Relaxed structures from a DFT study of O at the Σ5 (001) twist grain boundary in fcc Ir

They can include metastable forms and reference structures, such as a clean host or a free molecule. Learned potentials proposed many of the starting structures, and made any amorphous part.

A periodic cell (Ir139O), relaxed in r2SCAN with the first 20 atoms held:
140
Lattice="6.0794 6.0794 0 -6.0794 6.0794 0 -1.2228 -2.4329 27.4378" pbc="T T T"
Ir -0.001 0.001 0.864
Ir -0.001 6.08 0.864
Ir -1.23 2.445 1.172
Ir 1.23 3.635 1.172
Ir -2.444 4.85 1.172
Ir 3.635 4.849 1.172
Ir -3.634 7.31 1.171
Ir 2.445 7.31 1.171
Ir -1.23 8.524 1.172
Ir 1.23 9.714 1.172
Ir -1.815 -0.624 26.271
Ir -0.621 1.839 26.271
Ir -3.026 3.052 26.274
Ir 3.053 3.052 26.274
Ir -5.492 4.243 26.271
Ir 0.587 4.243 26.271
Ir -1.815 5.455 26.271
Ir -0.621 7.919 26.271
Ir -4.259 6.686 26.572
Ir 1.82 6.686 26.572
Ir 0.61 1.813 3.002
Ir -3.037 3.04 3.043
Ir 3.042 3.04 3.043
Ir -0.602 4.269 3.004
Ir -4.264 5.474 3.005
Ir 1.817 5.473 3.006
Ir -1.808 6.686 3.003
Ir 4.272 6.686 3.005
Ir 0.61 7.89 3.002
Ir -0.602 10.347 3.004
Ir 0.006 0 4.945
Ir -1.197 2.436 4.942
Ir 1.21 3.647 4.944
Ir -2.427 4.876 4.943
Ir 3.652 4.874 4.946
Ir 0.007 6.082 4.947
Ir -3.638 7.285 4.945
Ir 2.444 7.284 4.945
Ir -1.199 8.514 4.943
Ir 1.211 9.725 4.945
Ir 0.63 1.823 6.869
Ir -3.029 3.041 6.869
Ir 3.042 3.041 6.877
Ir -0.614 4.261 6.869
Ir -4.246 5.463 6.862
Ir 1.83 5.461 6.867
Ir -1.811 6.704 6.868
Ir 4.268 6.702 6.87
Ir 0.634 7.902 6.867
Ir -0.61 10.331 6.868
Ir 0.012 0.001 8.785
Ir -1.199 2.437 8.794
Ir 1.211 3.649 8.795
Ir -2.423 4.877 8.797
Ir 3.662 4.876 8.787
Ir 0.01 6.081 8.79
Ir -3.639 7.279 8.796
Ir 2.446 7.295 8.799
Ir -1.188 8.513 8.795
Ir 1.223 9.735 8.788
Ir -1.79 0.602 10.723
Ir 0.615 1.807 10.728
Ir 3.054 3.037 10.684
Ir -3.012 3.068 10.715
Ir -0.599 4.27 10.74
Ir 1.828 5.473 10.718
Ir -1.809 6.684 10.735
Ir 0.619 7.895 10.731
Ir -0.586 10.345 10.725
Ir -4.233 5.468 10.755
Ir -1.206 2.434 12.556
Ir -4.842 3.633 12.571
Ir 1.259 3.625 12.556
Ir 3.651 4.842 12.552
Ir -3.62 7.307 12.575
Ir 2.483 7.314 12.55
Ir -1.232 8.519 12.57
Ir -2.507 4.803 12.725
Ir 0.132 6.159 12.729
Ir -0.005 -0.012 12.845
O -1.116 5.332 14.039
Ir 2.996 3.036 14.612
Ir -3.072 2.982 14.661
Ir -0.627 1.804 14.903
Ir -5.496 4.276 14.909
Ir 0.522 4.269 14.899
Ir 4.247 5.483 14.893
Ir -4.293 6.644 14.871
Ir 1.774 6.673 14.902
Ir -0.607 7.917 14.903
Ir -2.458 1.225 16.731
Ir 1.21 2.427 16.698
Ir -1.274 3.653 16.71
Ir 2.401 4.841 16.715
Ir -3.637 4.86 16.692
Ir -2.44 7.28 16.694
Ir 1.221 8.507 16.719
Ir -1.247 9.718 16.715
Ir -0.018 0.006 16.765
Ir -0.048 6.074 16.753
Ir 3.018 3.037 18.641
Ir -5.485 4.242 18.648
Ir 0.583 4.238 18.643
Ir -1.855 5.473 18.627
Ir -4.256 6.686 18.648
Ir -0.626 7.905 18.648
Ir -1.853 -0.616 18.655
Ir -0.619 1.822 18.66
Ir -3.058 3.041 18.653
Ir 1.813 6.682 18.659
Ir -0.016 0.004 20.572
Ir -2.455 1.218 20.57
Ir -4.888 2.418 20.581
Ir 1.196 2.422 20.581
Ir -1.234 3.651 20.566
Ir 2.423 4.847 20.567
Ir -3.662 4.862 20.574
Ir -0.014 6.065 20.579
Ir -2.441 7.301 20.574
Ir -1.217 9.731 20.562
Ir -1.833 -0.6 22.495
Ir -0.623 1.813 22.499
Ir -3.063 3.039 22.493
Ir 3.021 3.04 22.494
Ir 0.61 4.248 22.498
Ir -5.472 4.251 22.497
Ir -1.833 5.479 22.497
Ir -4.266 6.686 22.502
Ir 1.813 6.682 22.504
Ir -0.621 7.891 22.499
Ir 0.003 0.001 24.441
Ir -2.453 1.213 24.439
Ir -4.868 2.42 24.444
Ir 1.212 2.42 24.443
Ir -1.227 3.645 24.396
Ir -3.656 4.873 24.434
Ir 2.426 4.871 24.436
Ir 0.004 6.076 24.44
Ir -2.45 7.294 24.438
Ir -1.222 9.726 24.396

A periodic cell (Ir139O), relaxed in r2SCAN with the first 20 atoms held:
140
Lattice="6.0794 6.0794 0 -6.0794 6.0794 0 -1.2228 -2.4329 27.4378" pbc="T T T"
Ir -0.001 0.001 0.864
Ir -0.001 6.08 0.864
Ir -1.23 2.445 1.172
Ir 1.23 3.635 1.172
Ir -2.444 4.85 1.172
Ir 3.635 4.849 1.172
Ir -3.634 7.31 1.171
Ir 2.445 7.31 1.171
Ir -1.23 8.524 1.172
Ir 1.23 9.714 1.172
Ir -1.815 -0.624 26.271
Ir -0.621 1.839 26.271
Ir -3.026 3.052 26.274
Ir 3.053 3.052 26.274
Ir -5.492 4.243 26.271
Ir 0.587 4.243 26.271
Ir -1.815 5.455 26.271
Ir -0.621 7.919 26.271
Ir -4.259 6.686 26.572
Ir 1.82 6.686 26.572
Ir 0.607 1.809 3.003
Ir -3.04 3.038 3.043
Ir 3.04 3.038 3.043
Ir -0.604 4.267 3.004
Ir -4.266 5.47 3.004
Ir 1.815 5.47 3.004
Ir -1.811 6.685 3.005
Ir 4.27 6.683 3.004
Ir 0.607 7.888 3.004
Ir -0.604 10.344 3.005
Ir 0.004 -0.006 4.947
Ir -1.202 2.428 4.943
Ir 1.206 3.641 4.945
Ir -2.433 4.87 4.945
Ir 3.647 4.87 4.944
Ir 0.001 6.076 4.945
Ir -3.644 7.281 4.943
Ir 2.437 7.278 4.943
Ir -1.205 8.508 4.947
Ir 1.205 9.716 4.946
Ir 0.626 1.813 6.868
Ir -3.036 3.031 6.868
Ir 3.042 3.039 6.878
Ir -0.616 4.247 6.862
Ir -4.255 5.448 6.867
Ir 1.824 5.451 6.87
Ir -1.826 6.691 6.867
Ir 4.262 6.694 6.868
Ir 0.625 7.893 6.87
Ir -0.617 10.33 6.868
Ir 0.003 -0.008 8.79
Ir -1.202 2.425 8.797
Ir 1.2 3.64 8.796
Ir -2.423 4.858 8.789
Ir 3.651 4.87 8.794
Ir 0.003 6.069 8.786
Ir -3.645 7.269 8.796
Ir 2.438 7.279 8.795
Ir -1.201 8.497 8.787
Ir 1.218 9.714 8.8
Ir -1.807 0.599 10.74
Ir 0.606 1.811 10.735
Ir -3.009 3.013 10.714
Ir 3.039 3.029 10.684
Ir -4.262 5.463 10.731
Ir 1.809 5.466 10.728
Ir -1.813 6.667 10.724
Ir 0.603 7.872 10.724
Ir -0.605 10.333 10.719
Ir -0.611 4.234 10.757
Ir -4.842 3.601 12.549
Ir 1.231 3.626 12.572
Ir -2.448 4.843 12.572
Ir 3.625 4.823 12.557
Ir -3.637 7.317 12.571
Ir 2.437 7.29 12.557
Ir -1.234 8.507 12.552
Ir 0.083 -0.13 12.73
Ir -1.274 2.508 12.73
Ir -0.006 6.087 12.846
O -0.746 1.114 14.041
Ir 3.029 3.077 14.611
Ir -3.102 3.068 14.664
Ir -5.493 4.297 14.906
Ir 0.558 4.287 14.873
Ir -1.808 5.491 14.908
Ir 4.267 5.551 14.897
Ir -4.25 6.678 14.898
Ir 1.797 6.701 14.896
Ir -0.605 7.908 14.898
Ir -2.435 1.263 16.715
Ir 1.199 2.436 16.692
Ir -1.223 3.629 16.687
Ir -3.659 4.858 16.722
Ir 2.421 4.869 16.697
Ir -2.448 7.317 16.72
Ir 1.225 8.53 16.729
Ir -1.247 9.751 16.711
Ir -0.012 0.043 16.753
Ir 0 6.094 16.764
Ir -1.848 -0.586 18.642
Ir -0.613 1.848 18.626
Ir 3.029 3.054 18.64
Ir 0.603 4.253 18.64
Ir -1.843 5.482 18.649
Ir -3.043 3.051 18.652
Ir -5.48 4.26 18.652
Ir -4.26 6.702 18.657
Ir 1.818 6.692 18.666
Ir -0.621 7.927 18.656
Ir -0.01 0.002 20.579
Ir -2.432 1.236 20.574
Ir -4.881 2.448 20.57
Ir 1.2 2.434 20.575
Ir -1.221 3.666 20.567
Ir -3.658 4.876 20.579
Ir 2.426 4.873 20.58
Ir 0.008 6.085 20.572
Ir -2.434 7.3 20.569
Ir -1.24 9.739 20.559
Ir -1.831 -0.592 22.498
Ir -0.618 1.821 22.497
Ir 3.021 3.048 22.494
Ir -3.058 3.052 22.491
Ir -5.47 4.26 22.498
Ir 0.613 4.26 22.497
Ir -1.826 5.489 22.498
Ir -4.26 6.694 22.503
Ir 1.819 6.696 22.505
Ir -0.616 7.901 22.496
Ir 0.003 0.004 24.439
Ir -2.45 1.222 24.439
Ir -4.867 2.427 24.436
Ir 1.213 2.425 24.436
Ir -1.221 3.651 24.395
Ir -3.654 4.878 24.443
Ir 2.427 4.877 24.442
Ir 0.007 6.085 24.441
Ir -2.449 7.297 24.439
Ir -1.223 9.727 24.396

A periodic cell (Ir139O), relaxed in r2SCAN with the first 20 atoms held:
140
Lattice="6.0794 6.0794 0 -6.0794 6.0794 0 -1.2228 -2.4329 27.4378" pbc="T T T"
Ir -0.001 0.001 0.864
Ir -0.001 6.08 0.864
Ir -1.23 2.445 1.172
Ir 1.23 3.635 1.172
Ir -2.444 4.85 1.172
Ir 3.635 4.849 1.172
Ir -3.634 7.31 1.171
Ir 2.445 7.31 1.171
Ir -1.23 8.524 1.172
Ir 1.23 9.714 1.172
Ir -1.815 -0.624 26.271
Ir -0.621 1.839 26.271
Ir -3.026 3.052 26.274
Ir 3.053 3.052 26.274
Ir -5.492 4.243 26.271
Ir 0.587 4.243 26.271
Ir -1.815 5.455 26.271
Ir -0.621 7.919 26.271
Ir -4.259 6.686 26.572
Ir 1.82 6.686 26.572
Ir 0.603 1.809 3.003
Ir -3.042 3.04 3.043
Ir 3.038 3.04 3.043
Ir -0.608 4.266 3.003
Ir -4.269 5.473 3.004
Ir 1.809 5.473 3.005
Ir -1.813 6.685 3.004
Ir 4.264 6.686 3.005
Ir 0.604 7.891 3.004
Ir -0.608 10.348 3.002
Ir -0.005 -0.003 4.947
Ir -1.208 2.433 4.944
Ir 1.199 3.643 4.942
Ir -2.439 4.874 4.944
Ir 3.638 4.875 4.946
Ir -0.004 6.08 4.945
Ir -3.65 7.283 4.943
Ir 2.43 7.285 4.946
Ir -1.209 8.514 4.945
Ir 1.201 9.725 4.943
Ir 0.616 1.819 6.868
Ir -3.04 3.038 6.876
Ir 3.032 3.038 6.868
Ir -0.628 4.256 6.87
Ir -4.266 5.454 6.868
Ir 1.814 5.457 6.87
Ir -1.831 6.696 6.861
Ir 4.251 6.698 6.867
Ir 0.613 7.906 6.867
Ir -0.631 10.336 6.867
Ir -0.007 -0.002 8.79
Ir -1.209 2.429 8.795
Ir 1.201 3.641 8.794
Ir -2.439 4.88 8.796
Ir 3.635 4.863 8.8
Ir -0.01 6.078 8.785
Ir -3.654 7.282 8.797
Ir 2.419 7.282 8.787
Ir -1.22 8.502 8.787
Ir 1.19 9.724 8.795
Ir -1.825 0.607 10.718
Ir 0.601 1.811 10.74
Ir -3.05 3.042 10.683
Ir 3.016 3.01 10.714
Ir -0.612 4.274 10.729
Ir -4.269 5.475 10.735
Ir 1.793 5.478 10.723
Ir 0.589 7.893 10.725
Ir -0.616 10.343 10.73
Ir -1.845 6.69 10.756
Ir 3.602 4.844 12.547
Ir -1.254 2.456 12.557
Ir -4.842 3.64 12.57
Ir 1.213 3.646 12.556
Ir -2.456 4.85 12.573
Ir 2.434 7.316 12.553
Ir -1.234 8.526 12.57
Ir -0.128 -0.083 12.728
Ir -3.571 7.354 12.728
Ir 0.013 6.088 12.846
O 1.111 0.748 14.039
Ir -3.008 3.044 14.611
Ir 3.059 3.1 14.659
Ir -0.536 1.809 14.9
Ir -5.486 4.24 14.9
Ir 0.611 4.275 14.9
Ir -1.799 5.515 14.873
Ir 4.294 5.487 14.904
Ir 1.82 6.677 14.891
Ir -0.599 7.882 14.911
Ir -2.415 1.236 16.714
Ir 1.262 2.425 16.712
Ir -1.219 3.651 16.695
Ir -3.652 4.876 16.694
Ir 2.443 4.854 16.73
Ir -2.458 7.297 16.691
Ir 1.237 8.519 16.717
Ir -1.231 9.73 16.717
Ir 0.04 0.007 16.752
Ir 0.009 6.077 16.765
Ir -0.593 1.839 18.643
Ir -3.031 3.041 18.641
Ir -5.462 4.252 18.648
Ir -1.835 5.472 18.64
Ir -4.236 6.685 18.634
Ir -0.605 7.915 18.648
Ir -1.824 -0.603 18.652
Ir 3.045 3.036 18.652
Ir 0.61 4.256 18.659
Ir 1.841 6.694 18.662
Ir 0.007 -0.002 20.579
Ir -2.428 1.24 20.567
Ir -4.879 2.424 20.57
Ir 1.217 2.426 20.573
Ir -1.213 3.655 20.572
Ir -3.642 4.866 20.573
Ir 2.452 4.87 20.57
Ir 0.01 6.06 20.572
Ir -2.421 7.304 20.574
Ir -1.21 9.739 20.573
Ir -1.818 -0.593 22.5
Ir -0.61 1.818 22.498
Ir -3.051 3.046 22.494
Ir 3.033 3.045 22.492
Ir -5.459 4.253 22.498
Ir 0.623 4.252 22.499
Ir -1.819 5.482 22.497
Ir -4.253 6.689 22.502
Ir 1.826 6.689 22.5
Ir -0.608 7.893 22.498
Ir 0.01 0.004 24.441
Ir -2.447 1.216 24.439
Ir -4.863 2.422 24.436
Ir 1.22 2.423 24.436
Ir -1.218 3.646 24.401
Ir -3.65 4.873 24.436
Ir 2.432 4.874 24.434
Ir 0.012 6.079 24.442
Ir -2.444 7.295 24.438
Ir -1.218 9.727 24.401

A periodic cell (Ir139O), relaxed in r2SCAN with the first 20 atoms held:
140
Lattice="6.0794 6.0794 0 -6.0794 6.0794 0 -1.2228 -2.4329 27.4378" pbc="T T T"
Ir -0.001 0.001 0.864
Ir -0.001 6.08 0.864
Ir -1.23 2.445 1.172
Ir 1.23 3.635 1.172
Ir -2.444 4.85 1.172
Ir 3.635 4.849 1.172
Ir -3.634 7.31 1.171
Ir 2.445 7.31 1.171
Ir -1.23 8.524 1.172
Ir 1.23 9.714 1.172
Ir -1.815 -0.624 26.271
Ir -0.621 1.839 26.271
Ir -3.026 3.052 26.274
Ir 3.053 3.052 26.274
Ir -5.492 4.243 26.271
Ir 0.587 4.243 26.271
Ir -1.815 5.455 26.271
Ir -0.621 7.919 26.271
Ir -4.259 6.686 26.572
Ir 1.82 6.686 26.572
Ir 0.606 1.805 3.003
Ir -3.038 3.036 3.043
Ir 3.038 3.038 3.045
Ir -0.604 4.266 2.999
Ir -4.264 5.469 3.007
Ir 1.813 5.472 3.005
Ir -1.811 6.686 3.006
Ir 4.268 6.683 3.006
Ir 0.607 7.889 3.003
Ir -0.606 10.346 2.998
Ir 0.001 -0.007 4.946
Ir -1.202 2.428 4.943
Ir 1.204 3.641 4.945
Ir -2.433 4.869 4.945
Ir 3.643 4.869 4.943
Ir 0 6.077 4.944
Ir -3.644 7.278 4.944
Ir 2.436 7.279 4.947
Ir -1.204 8.509 4.945
Ir 1.207 9.718 4.944
Ir 0.624 1.811 6.867
Ir -3.023 3.028 6.877
Ir 3.037 3.032 6.87
Ir -0.62 4.25 6.862
Ir -4.255 5.448 6.868
Ir 1.808 5.455 6.875
Ir -1.821 6.692 6.867
Ir 4.255 6.678 6.872
Ir 0.624 7.907 6.872
Ir -0.623 10.327 6.862
Ir 0.008 -0.01 8.781
Ir -1.21 2.428 8.782
Ir 1.204 3.628 8.798
Ir -2.427 4.87 8.803
Ir 3.648 4.86 8.789
Ir 0.001 6.066 8.794
Ir -3.643 7.271 8.814
Ir 2.428 7.272 8.786
Ir -1.207 8.498 8.792
Ir 1.208 9.719 8.792
Ir -1.806 0.588 10.711
Ir 0.616 1.775 10.727
Ir -3.03 3.027 10.678
Ir 3.04 2.997 10.69
Ir -0.604 4.257 10.745
Ir -4.255 5.492 10.749
Ir 1.804 5.451 10.727
Ir -1.83 6.685 10.748
Ir 0.604 7.88 10.724
Ir -0.604 10.347 10.721
Ir -1.227 2.422 12.541
Ir -4.836 3.631 12.532
Ir 1.236 3.57 12.543
Ir 3.638 4.821 12.534
Ir 2.455 7.292 12.549
Ir -1.191 8.523 12.542
Ir -2.471 4.835 12.567
Ir -0.049 -0.028 12.779
Ir 0.003 6.04 12.83
O 2.294 1.927 13.398
Ir -3.051 3.033 14.596
Ir 3.117 3.166 14.715
Ir -4.316 6.615 14.714
Ir -0.613 1.829 14.888
Ir -5.489 4.276 14.87
Ir 0.581 4.297 14.884
Ir -1.811 5.495 14.868
Ir 4.274 5.519 14.89
Ir 1.798 6.692 14.885
Ir -0.606 7.883 14.873
Ir 0.029 0.028 16.727
Ir -2.441 1.244 16.718
Ir 1.229 2.439 16.7
Ir -1.233 3.655 16.71
Ir -3.656 4.889 16.686
Ir 2.428 4.869 16.722
Ir -2.437 7.306 16.707
Ir 1.226 8.53 16.715
Ir -1.225 9.738 16.706
Ir -0.004 6.093 16.76
Ir -1.826 -0.593 18.641
Ir -0.604 1.838 18.646
Ir -3.041 3.05 18.649
Ir 3.038 3.048 18.644
Ir 0.61 4.252 18.647
Ir -1.843 5.48 18.645
Ir -0.607 7.929 18.645
Ir -5.464 4.261 18.652
Ir -4.245 6.695 18.651
Ir 1.834 6.699 18.661
Ir 0.002 0.001 20.58
Ir -2.427 1.234 20.572
Ir -4.877 2.434 20.574
Ir 1.209 2.43 20.573
Ir -1.217 3.661 20.564
Ir -3.645 4.876 20.579
Ir 2.434 4.871 20.574
Ir 0.001 6.074 20.573
Ir -2.426 7.313 20.573
Ir -1.218 9.744 20.567
Ir -1.824 -0.589 22.497
Ir -0.612 1.821 22.5
Ir -3.053 3.048 22.492
Ir 3.029 3.049 22.49
Ir -5.462 4.257 22.498
Ir 0.619 4.256 22.498
Ir -1.824 5.486 22.497
Ir -4.256 6.694 22.504
Ir 1.822 6.693 22.501
Ir -0.612 7.898 22.5
Ir 0.009 0.004 24.442
Ir -2.448 1.219 24.439
Ir -4.864 2.425 24.436
Ir 1.217 2.425 24.437
Ir -1.218 3.649 24.398
Ir -3.65 4.875 24.436
Ir 2.43 4.876 24.436
Ir 0.008 6.083 24.442
Ir -2.447 7.297 24.439
Ir -1.221 9.729 24.398

A periodic cell (Ir139O), relaxed in r2SCAN with the first 20 atoms held:
140
Lattice="6.0794 6.0794 0 -6.0794 6.0794 0 -1.2228 -2.4329 27.4378" pbc="T T T"
Ir -0.001 0.001 0.864
Ir -0.001 6.08 0.864
Ir -1.23 2.445 1.172
Ir 1.23 3.635 1.172
Ir -2.444 4.85 1.172
Ir 3.635 4.849 1.172
Ir -3.634 7.31 1.171
Ir 2.445 7.31 1.171
Ir -1.23 8.524 1.172
Ir 1.23 9.714 1.172
Ir -1.815 -0.624 26.271
Ir -0.621 1.839 26.271
Ir -3.026 3.052 26.274
Ir 3.053 3.052 26.274
Ir -5.492 4.243 26.271
Ir 0.587 4.243 26.271
Ir -1.815 5.455 26.271
Ir -0.621 7.919 26.271
Ir -4.259 6.686 26.572
Ir 1.82 6.686 26.572
Ir 0.609 1.813 2.998
Ir -3.039 3.043 3.044
Ir 3.043 3.042 3.045
Ir -0.604 4.269 3.003
Ir -4.264 5.475 3.007
Ir 1.815 5.474 3.007
Ir -1.81 6.687 3.005
Ir 4.268 6.69 3.006
Ir 0.607 7.893 2.999
Ir -0.603 10.353 3.004
Ir 0.004 0.008 4.946
Ir -1.203 2.44 4.944
Ir 1.208 3.65 4.945
Ir -2.431 4.88 4.947
Ir 3.649 4.88 4.944
Ir 0.004 6.082 4.945
Ir -3.638 7.29 4.943
Ir 2.438 7.29 4.945
Ir -1.199 8.518 4.945
Ir 1.206 9.732 4.944
Ir 0.629 1.832 6.862
Ir 3.048 3.047 6.87
Ir -3.05 3.051 6.877
Ir -0.618 4.251 6.873
Ir -4.25 5.48 6.872
Ir 1.826 5.466 6.868
Ir -1.802 6.703 6.875
Ir 4.26 6.71 6.867
Ir 0.626 7.908 6.861
Ir -0.618 10.347 6.868
Ir -0.001 0.01 8.782
Ir -1.2 2.438 8.793
Ir 1.215 3.66 8.792
Ir -2.422 4.886 8.786
Ir 3.65 4.887 8.814
Ir 0.005 6.092 8.794
Ir -3.642 7.298 8.79
Ir 2.434 7.288 8.803
Ir -1.197 8.529 8.799
Ir 1.218 9.73 8.782
Ir 0.612 1.812 10.722
Ir -3.04 3.05 10.678
Ir 3.049 3.081 10.69
Ir -0.595 4.28 10.724
Ir -4.266 5.49 10.711
Ir 1.838 5.473 10.747
Ir -1.797 6.707 10.727
Ir 0.613 7.902 10.745
Ir -0.609 10.384 10.727
Ir -1.817 0.586 10.751
Ir -1.232 2.449 12.532
Ir 1.204 3.636 12.543
Ir -4.842 3.657 12.542
Ir -2.444 4.865 12.547
Ir -3.628 7.335 12.536
Ir -1.226 8.587 12.541
Ir 2.482 7.321 12.568
Ir 0.059 0.021 12.781
Ir 0.01 6.113 12.83
O 3.78 4.151 13.395
Ir -3.041 3.045 14.596
Ir 2.95 2.915 14.714
Ir 4.305 5.543 14.713
Ir -0.604 1.801 14.872
Ir -5.482 4.249 14.886
Ir 0.59 4.273 14.872
Ir -1.811 5.469 14.887
Ir -4.286 6.641 14.888
Ir 1.8 6.663 14.865
Ir -0.596 7.861 14.886
Ir -0.037 -0.025 16.729
Ir -2.437 1.189 16.686
Ir 1.216 2.418 16.709
Ir -1.235 3.627 16.712
Ir -3.653 4.834 16.719
Ir 2.423 4.85 16.708
Ir -2.441 7.288 16.723
Ir 1.225 8.502 16.712
Ir -1.238 9.719 16.697
Ir -0.004 6.068 16.759
Ir -1.845 -0.616 18.644
Ir -3.05 3.027 18.648
Ir 3.029 3.03 18.645
Ir -5.485 4.239 18.645
Ir 0.599 4.229 18.645
Ir -4.264 6.671 18.648
Ir -0.618 7.905 18.646
Ir -0.624 1.816 18.653
Ir -1.845 5.458 18.654
Ir 1.831 6.678 18.651
Ir -0.008 -0.018 20.58
Ir -2.439 1.213 20.579
Ir -4.879 2.416 20.573
Ir 1.2 2.412 20.575
Ir -1.219 3.643 20.566
Ir -3.655 4.854 20.572
Ir 2.422 4.854 20.573
Ir -0.007 6.069 20.573
Ir -2.437 7.296 20.573
Ir -1.227 9.726 20.566
Ir -1.829 -0.605 22.498
Ir -0.617 1.808 22.498
Ir -3.056 3.037 22.493
Ir 3.02 3.035 22.491
Ir -5.467 4.245 22.5
Ir 0.612 4.247 22.499
Ir -1.827 5.475 22.496
Ir -4.261 6.678 22.502
Ir 1.819 6.682 22.502
Ir -0.618 7.888 22.499
Ir 0.006 -0.002 24.441
Ir -2.451 1.213 24.44
Ir -4.867 2.418 24.439
Ir 1.214 2.418 24.439
Ir -1.222 3.643 24.396
Ir -3.652 4.869 24.436
Ir 2.427 4.87 24.436
Ir 0.006 6.077 24.442
Ir -2.451 7.291 24.439
Ir -1.224 9.722 24.397

A periodic cell (Ir139O), relaxed in r2SCAN with the first 20 atoms held:
140
Lattice="6.0794 6.0794 0 -6.0794 6.0794 0 -1.2228 -2.4329 27.4378" pbc="T T T"
Ir -0.001 0.001 0.864
Ir -0.001 6.08 0.864
Ir -1.23 2.445 1.172
Ir 1.23 3.635 1.172
Ir -2.444 4.85 1.172
Ir 3.635 4.849 1.172
Ir -3.634 7.31 1.171
Ir 2.445 7.31 1.171
Ir -1.23 8.524 1.172
Ir 1.23 9.714 1.172
Ir -1.815 -0.624 26.271
Ir -0.621 1.839 26.271
Ir -3.026 3.052 26.274
Ir 3.053 3.052 26.274
Ir -5.492 4.243 26.271
Ir 0.587 4.243 26.271
Ir -1.815 5.455 26.271
Ir -0.621 7.919 26.271
Ir -4.259 6.686 26.572
Ir 1.82 6.686 26.572
Ir 0.608 1.81 3.004
Ir -3.035 3.041 3.043
Ir 3.042 3.037 3.045
Ir -0.6 4.267 3.006
Ir -4.263 5.472 3
Ir 1.815 5.472 2.998
Ir -1.805 6.686 3.005
Ir 4.271 6.687 3.005
Ir 0.612 7.892 3.006
Ir -0.604 10.347 3.006
Ir 0.006 -0.001 4.944
Ir -1.198 2.434 4.947
Ir 1.212 3.641 4.944
Ir -2.426 4.876 4.942
Ir 3.652 4.874 4.944
Ir 0.01 6.079 4.946
Ir -3.638 7.282 4.944
Ir 2.443 7.285 4.944
Ir -1.197 8.513 4.944
Ir 1.212 9.725 4.945
Ir 0.628 1.806 6.875
Ir 3.051 3.034 6.87
Ir -3.025 3.054 6.877
Ir -0.596 4.253 6.872
Ir -4.247 5.457 6.863
Ir 1.835 5.454 6.861
Ir -1.808 6.701 6.867
Ir 4.255 6.701 6.872
Ir 0.635 7.902 6.867
Ir -0.61 10.335 6.869
Ir 0.016 -0.002 8.795
Ir -1.19 2.425 8.785
Ir 1.223 3.646 8.789
Ir -2.425 4.866 8.781
Ir 3.663 4.869 8.792
Ir 0.014 6.085 8.782
Ir -3.626 7.279 8.798
Ir 2.443 7.283 8.792
Ir -1.188 8.513 8.815
Ir 1.213 9.729 8.802
Ir -1.796 0.6 10.723
Ir 0.632 1.802 10.726
Ir -3.024 3.046 10.678
Ir 3.085 3.035 10.688
Ir -0.586 4.272 10.712
Ir -4.252 5.472 10.745
Ir 1.816 5.472 10.721
Ir -1.771 6.692 10.727
Ir -0.601 10.325 10.75
Ir 0.591 7.903 10.751
Ir -1.207 2.446 12.545
Ir 1.262 3.636 12.535
Ir -2.42 4.846 12.541
Ir 3.638 4.879 12.54
Ir -3.563 7.314 12.543
Ir 2.456 7.319 12.533
Ir -4.829 3.607 12.569
Ir 0.04 -0.003 12.831
Ir 0.029 6.025 12.78
O -1.93 8.384 13.407
Ir -3.036 3.035 14.601
Ir 2.899 3.127 14.716
Ir -0.535 7.846 14.712
Ir -0.622 1.805 14.891
Ir -5.501 4.272 14.868
Ir 0.554 4.279 14.891
Ir -1.835 5.479 14.882
Ir 4.273 5.482 14.869
Ir -4.304 6.669 14.879
Ir 1.796 6.676 14.865
Ir -2.459 1.225 16.718
Ir 1.207 2.434 16.723
Ir -1.254 3.647 16.714
Ir -3.661 4.854 16.714
Ir 2.413 4.862 16.712
Ir -0.031 6.112 16.73
Ir -2.445 7.311 16.702
Ir 1.19 8.51 16.686
Ir -1.234 9.728 16.702
Ir -0.015 0.004 16.76
Ir -1.855 -0.602 18.645
Ir -3.058 3.044 18.648
Ir 3.025 3.045 18.643
Ir -5.485 4.244 18.645
Ir 0.591 4.258 18.642
Ir -1.846 5.482 18.647
Ir -0.621 7.917 18.643
Ir -0.628 1.839 18.654
Ir -4.256 6.692 18.653
Ir 1.812 6.698 18.66
Ir -0.005 -0.003 20.572
Ir -2.442 1.222 20.573
Ir -4.887 2.431 20.581
Ir 1.197 2.43 20.574
Ir -1.231 3.659 20.564
Ir -3.659 4.868 20.572
Ir 2.417 4.869 20.574
Ir -0.013 6.077 20.581
Ir -2.438 7.31 20.573
Ir -1.23 9.74 20.566
Ir -1.831 -0.595 22.499
Ir -0.621 1.816 22.496
Ir -3.06 3.046 22.493
Ir 3.018 3.047 22.491
Ir -5.47 4.255 22.498
Ir 0.607 4.254 22.496
Ir -1.833 5.485 22.5
Ir -4.264 6.691 22.504
Ir 1.815 6.691 22.502
Ir -0.622 7.897 22.5
Ir 0.004 0.003 24.442
Ir -2.452 1.216 24.44
Ir -4.868 2.424 24.438
Ir 1.211 2.425 24.437
Ir -1.224 3.648 24.397
Ir -3.655 4.876 24.438
Ir 2.424 4.874 24.438
Ir 0.004 6.081 24.441
Ir -2.452 7.298 24.439
Ir -1.224 9.727 24.397
